Relaxed crystal structures

Hf3RuRh2 (P-3m1), relaxed in r2SCAN:
{"group": "P-3m1", "cell": {"a": 4.59, "c": 5.619}, "sites": [["Ru", "1a", 0, 0, 0], ["Rh", "2d", "1/3", "2/3", 0.3355], ["Hf", "1b", 0, 0, 0.5], ["Hf", "2d", "1/3", "2/3", 0.8365]]}

HfReOs (Imma), relaxed in r2SCAN:
{"group": "Imma", "cell": {"a": 5.381, "b": 5.126, "c": 7.318}, "sites": [["Hf", "4e", 0, 0.25, 0.1281], ["Re", "4b", 0, 0, 0.5], ["Os", "4d", 0.25, 0.25, 0.75]]}

LuReOs (Imma), no spin, relaxed in r2SCAN:
{"group": "Imma", "cell": {"a": 5.572, "b": 5.162, "c": 7.361}, "sites": [["Lu", "4e", 0, 0.25, 0.1255], ["Re", "4b", 0, 0, 0.5], ["Os", "4d", 0.25, 0.25, 0.75]]}

Hf3Tc2Zn (P-3m1), relaxed in r2SCAN:
{"group": "P-3m1", "cell": {"a": 4.605, "c": 5.678}, "sites": [["Zn", "1a", 0, 0, 0], ["Tc", "2d", "1/3", "2/3", 0.325], ["Hf", "1b", 0, 0, 0.5], ["Hf", "2d", "1/3", "2/3", 0.8229]]}

Hf3Co2Ru (P-3m1), relaxed in r2SCAN:
{"group": "P-3m1", "cell": {"a": 4.516, "c": 5.542}, "sites": [["Ru", "1a", 0, 0, 0], ["Co", "2d", "1/3", "2/3", 0.3341], ["Hf", "1b", 0, 0, 0.5], ["Hf", "2d", "1/3", "2/3", 0.8293]]}

Hf3Ru2Pd (P-3m1), relaxed in r2SCAN:
{"group": "P-3m1", "cell": {"a": 4.607, "c": 5.631}, "sites": [["Pd", "1a", 0, 0, 0], ["Ru", "2d", "1/3", "2/3", 0.3325], ["Hf", "1b", 0, 0, 0.5], ["Hf", "2d", "1/3", "2/3", 0.8261]]}

Hf2Mo3Zn (R-3m), relaxed in r2SCAN:
{"group": "R-3m", "cell": {"a": 5.204, "c": 13.346}, "sites": [["Hf", "6c", 0, 0, 0.377], ["Zn", "3a", 0, 0, 0], ["Mo", "9d", 0.5, 0, 0.5]]}

Hf2Re3Co (R-3m), relaxed in r2SCAN:
{"group": "R-3m", "cell": {"a": 5.158, "c": 12.748}, "sites": [["Hf", "6c", 0, 0, 0.3761], ["Co", "3a", 0, 0, 0], ["Re", "9d", 0.5, 0, 0.5]]}

Hf2Mo3Zn (P4/mmm), relaxed in r2SCAN:
{"group": "P4/mmm", "cell": {"a": 3.23, "c": 9.898}, "sites": [["Zn", "1a", 0, 0, 0], ["Hf", "2h", 0.5, 0.5, 0.1734], ["Mo", "2g", 0, 0, 0.345], ["Mo", "1d", 0.5, 0.5, 0.5]]}

Hf2Cu (I4/mcm), relaxed in r2SCAN:
{"group": "I4/mcm", "cell": {"a": 6.646, "c": 4.986}, "sites": [["Cu", "4a", 0, 0, 0.25], ["Hf", "8h", 0.157, 0.657, 0]]}

HfZrCu (Ima2), relaxed in r2SCAN:
{"group": "Ima2", "cell": {"a": 4.999, "b": 6.694, "c": 6.699}, "sites": [["Cu", "4a", 0, 0, 0], ["Hf", "4b", 0.25, 0.1571, 0.6586], ["Zr", "4b", 0.25, 0.8424, 0.344]]}
